Relaxed structures from a DFT study of (CH3)3CNH adsorbed on Mo(110)

They can include metastable forms and reference structures, such as a clean host or a free molecule. Learned potentials proposed many of the starting structures, and made any amorphous part.

A slab (C4H10Mo64N), relaxed in rev-vdW-DF2 with the first 32 atoms held:
79
Lattice="10.9074 0 0 -3.6358 10.2836 0 0 0 25" pbc="T T F"
Mo 0 0 6
Mo 2.727 0 6
Mo 5.454 0 6
Mo 8.181 0 6
Mo -0.909 2.571 6
Mo 1.818 2.571 6
Mo 4.545 2.571 6
Mo 7.272 2.571 6
Mo -1.818 5.142 6
Mo 0.909 5.142 6
Mo 3.636 5.142 6
Mo 6.363 5.142 6
Mo -2.727 7.713 6
Mo 0 7.713 6
Mo 2.727 7.713 6
Mo 5.454 7.713 6
Mo 0.909 1.285 8.226
Mo 3.636 1.285 8.226
Mo 6.363 1.285 8.226
Mo 9.089 1.285 8.226
Mo 0 3.856 8.226
Mo 2.727 3.856 8.226
Mo 5.454 3.856 8.226
Mo 8.181 3.856 8.226
Mo -0.909 6.427 8.226
Mo 1.818 6.427 8.226
Mo 4.545 6.427 8.226
Mo 7.272 6.427 8.226
Mo -1.818 8.998 8.226
Mo 0.909 8.998 8.226
Mo 3.636 8.998 8.226
Mo 6.363 8.998 8.226
Mo 6.362 5.145 10.445
Mo 2.727 0.005 10.459
Mo 8.167 0.009 10.485
Mo 10.901 0.01 10.462
Mo -0.897 2.569 10.459
Mo 1.818 2.57 10.463
Mo 4.553 2.562 10.462
Mo 7.281 2.558 10.478
Mo -1.818 5.143 10.468
Mo 0.913 5.145 10.467
Mo 3.637 5.138 10.457
Mo -2.727 7.717 10.456
Mo -0.003 7.712 10.464
Mo 2.726 7.707 10.462
Mo 5.449 7.716 10.453
Mo 1.814 10.278 10.46
Mo 8.198 3.924 12.55
Mo 0.874 1.294 12.604
Mo 3.673 1.28 12.602
Mo 0.017 3.848 12.611
Mo 2.722 3.854 12.597
Mo 5.455 3.878 12.597
Mo -0.898 6.433 12.602
Mo 1.803 6.413 12.597
Mo 4.56 6.399 12.583
Mo 7.261 6.449 12.604
Mo -1.813 9.004 12.602
Mo 0.877 9.006 12.586
Mo 3.629 8.955 12.618
Mo 6.389 8.993 12.579
Mo 9.103 1.235 12.697
Mo 6.356 1.347 12.682
N 7.709 1.384 14.389
H 7.697 2.358 14.728
H 4.629 8.94 14.741
H 2.807 9.265 14.766
C 3.776 9.379 15.314
C 7.663 0.561 15.644
H 9.826 0.334 15.763
H 5.549 0.986 15.969
H 3.678 8.757 16.216
C 8.998 0.711 16.384
C 6.505 1.086 16.506
H 9.199 1.77 16.61
H 6.653 2.15 16.748
H 8.985 0.152 17.333
H 6.439 0.527 17.452

A slab (C4H10Mo64N), relaxed in rev-vdW-DF2 with the first 32 atoms held:
79
Lattice="10.9074 0 0 -3.6358 10.2836 0 0 0 25" pbc="T T F"
Mo 0 0 6
Mo 2.727 0 6
Mo 5.454 0 6
Mo 8.181 0 6
Mo -0.909 2.571 6
Mo 1.818 2.571 6
Mo 4.545 2.571 6
Mo 7.272 2.571 6
Mo -1.818 5.142 6
Mo 0.909 5.142 6
Mo 3.636 5.142 6
Mo 6.363 5.142 6
Mo -2.727 7.713 6
Mo 0 7.713 6
Mo 2.727 7.713 6
Mo 5.454 7.713 6
Mo 0.909 1.285 8.226
Mo 3.636 1.285 8.226
Mo 6.363 1.285 8.226
Mo 9.089 1.285 8.226
Mo 0 3.856 8.226
Mo 2.727 3.856 8.226
Mo 5.454 3.856 8.226
Mo 8.181 3.856 8.226
Mo -0.909 6.427 8.226
Mo 1.818 6.427 8.226
Mo 4.545 6.427 8.226
Mo 7.272 6.427 8.226
Mo -1.818 8.998 8.226
Mo 0.909 8.998 8.226
Mo 3.636 8.998 8.226
Mo 6.363 8.998 8.226
Mo 0.906 5.142 10.445
Mo 0 0.003 10.464
Mo 5.455 0.001 10.463
Mo 1.816 2.571 10.468
Mo 4.551 2.561 10.459
Mo 7.261 2.574 10.462
Mo 9.995 2.57 10.456
Mo 3.65 5.138 10.478
Mo 9.085 5.146 10.453
Mo 6.35 5.152 10.485
Mo -2.722 7.715 10.462
Mo 0.004 7.713 10.457
Mo 2.738 7.708 10.461
Mo 5.457 7.718 10.46
Mo -0.911 10.279 10.467
Mo 4.54 10.282 10.459
Mo 2.669 3.818 12.55
Mo 0.907 1.273 12.602
Mo 3.649 1.272 12.611
Mo 6.343 1.316 12.604
Mo 9.085 1.28 12.601
Mo 8.194 3.835 12.579
Mo -0.024 3.859 12.604
Mo -0.878 6.422 12.584
Mo 1.798 6.419 12.598
Mo 7.31 6.448 12.618
Mo -1.809 9.018 12.597
Mo 0.91 9.004 12.597
Mo 3.653 8.965 12.602
Mo 6.344 9.026 12.586
Mo 5.507 3.861 12.697
Mo 4.484 6.414 12.681
N 4.902 5.125 14.388
H 3.978 4.812 14.726
H 7.659 5.539 14.743
H 6.723 7.135 14.771
C 6.95 6.186 15.317
C 5.662 5.441 15.644
H 6.622 3.488 15.743
H 4.536 7.276 15.988
H 7.5 6.489 16.22
C 5.984 4.13 16.372
C 4.773 6.339 16.516
H 5.061 3.574 16.596
H 3.825 5.832 16.757
H 6.508 4.327 17.32
H 5.277 6.585 17.463

A slab (C4H10Mo64N), relaxed in rev-vdW-DF2 with the first 32 atoms held:
79
Lattice="10.9074 0 0 -3.6358 10.2836 0 0 0 25" pbc="T T F"
Mo 0 0 6
Mo 2.727 0 6
Mo 5.454 0 6
Mo 8.181 0 6
Mo -0.909 2.571 6
Mo 1.818 2.571 6
Mo 4.545 2.571 6
Mo 7.272 2.571 6
Mo -1.818 5.142 6
Mo 0.909 5.142 6
Mo 3.636 5.142 6
Mo 6.363 5.142 6
Mo -2.727 7.713 6
Mo 0 7.713 6
Mo 2.727 7.713 6
Mo 5.454 7.713 6
Mo 0.909 1.285 8.226
Mo 3.636 1.285 8.226
Mo 6.363 1.285 8.226
Mo 9.089 1.285 8.226
Mo 0 3.856 8.226
Mo 2.727 3.856 8.226
Mo 5.454 3.856 8.226
Mo 8.181 3.856 8.226
Mo -0.909 6.427 8.226
Mo 1.818 6.427 8.226
Mo 4.545 6.427 8.226
Mo 7.272 6.427 8.226
Mo -1.818 8.998 8.226
Mo 0.909 8.998 8.226
Mo 3.636 8.998 8.226
Mo 6.363 8.998 8.226
Mo 5.455 7.71 10.445
Mo 2.727 0.001 10.463
Mo 5.442 0.002 10.459
Mo 8.172 0.013 10.478
Mo 10.899 0.009 10.462
Mo -0.905 2.576 10.46
Mo 1.818 2.566 10.459
Mo 4.551 2.561 10.462
Mo 7.285 2.562 10.485
Mo -1.817 5.147 10.462
Mo 0.912 5.142 10.463
Mo 3.636 5.138 10.456
Mo 6.368 5.139 10.453
Mo -2.728 7.717 10.457
Mo -0.004 7.71 10.467
Mo 2.727 7.711 10.468
Mo 3.619 8.931 12.55
Mo 0.872 1.291 12.602
Mo 3.671 1.277 12.604
Mo 0.033 3.849 12.586
Mo 2.723 3.851 12.602
Mo 5.428 3.861 12.579
Mo 8.187 3.9 12.618
Mo -0.893 6.442 12.597
Mo 1.807 6.422 12.602
Mo 4.556 6.406 12.604
Mo 7.257 6.455 12.583
Mo -1.813 9.001 12.597
Mo 0.892 9.007 12.611
Mo 6.362 8.977 12.597
Mo 9.097 1.224 12.682
Mo 6.349 1.336 12.696
N 7.743 1.187 14.389
H 7.755 0.213 14.728
H 7.215 3.921 14.735
H 9.032 3.576 14.777
C 8.058 3.473 15.316
C 7.787 2.01 15.644
H 5.626 2.265 15.745
H 9.892 1.56 15.988
H 8.151 4.094 16.219
C 6.444 1.876 16.373
C 8.931 1.473 16.517
H 6.227 0.82 16.595
H 8.768 0.411 16.76
H 6.455 2.434 17.322
H 8.995 2.033 17.462

A slab (C4H10Mo64N), relaxed in rev-vdW-DF2 with the first 32 atoms held:
79
Lattice="10.9074 0 0 -3.6358 10.2836 0 0 0 25" pbc="T T F"
Mo 0 0 6
Mo 2.727 0 6
Mo 5.454 0 6
Mo 8.181 0 6
Mo -0.909 2.571 6
Mo 1.818 2.571 6
Mo 4.545 2.571 6
Mo 7.272 2.571 6
Mo -1.818 5.142 6
Mo 0.909 5.142 6
Mo 3.636 5.142 6
Mo 6.363 5.142 6
Mo -2.727 7.713 6
Mo 0 7.713 6
Mo 2.727 7.713 6
Mo 5.454 7.713 6
Mo 0.909 1.285 8.226
Mo 3.636 1.285 8.226
Mo 6.363 1.285 8.226
Mo 9.089 1.285 8.226
Mo 0 3.856 8.226
Mo 2.727 3.856 8.226
Mo 5.454 3.856 8.226
Mo 8.181 3.856 8.226
Mo -0.909 6.427 8.226
Mo 1.818 6.427 8.226
Mo 4.545 6.427 8.226
Mo 7.272 6.427 8.226
Mo -1.818 8.998 8.226
Mo 0.909 8.998 8.226
Mo 3.636 8.998 8.226
Mo 6.363 8.998 8.226
Mo 7.292 2.586 10.428
Mo -0.008 7.689 10.428
Mo 0.003 0.001 10.459
Mo 8.172 0.007 10.479
Mo -0.91 2.57 10.462
Mo 1.817 2.572 10.456
Mo 4.561 2.566 10.473
Mo 0.909 5.142 10.462
Mo 3.635 5.139 10.458
Mo 6.364 5.142 10.462
Mo 9.088 5.143 10.464
Mo -2.727 7.711 10.462
Mo 2.717 7.719 10.477
Mo 5.449 7.715 10.458
Mo -0.898 10.27 10.473
Mo 1.821 10.282 10.484
Mo 0.907 1.28 12.609
Mo 3.555 1.343 12.601
Mo 9.056 1.29 12.6
Mo 8.169 3.837 12.598
Mo 0.002 3.855 12.593
Mo 2.732 3.86 12.61
Mo 5.457 3.855 12.595
Mo -0.896 6.446 12.599
Mo 4.546 6.413 12.598
Mo 7.28 6.422 12.6
Mo 1.802 6.458 12.597
Mo -1.814 8.995 12.596
Mo 6.377 9.001 12.6
Mo 6.351 1.265 12.656
Mo 3.73 8.935 12.653
Mo 0.924 9.017 12.658
N 5.031 0.3 14.17
H 4.193 0.901 14.481
H 3.896 9.767 14.879
H 2.776 8.328 15.036
C 3.074 9.3 15.474
C 1.885 10.248 15.578
H 6.765 1.749 15.717
H 0.421 8.653 15.822
C 5.937 1.27 16.263
H 5.096 1.981 16.299
C 0.736 9.575 16.336
H -0.136 10.246 16.404
H 3.508 9.094 16.464
H 6.264 1.072 17.295
H 1.052 9.319 17.358
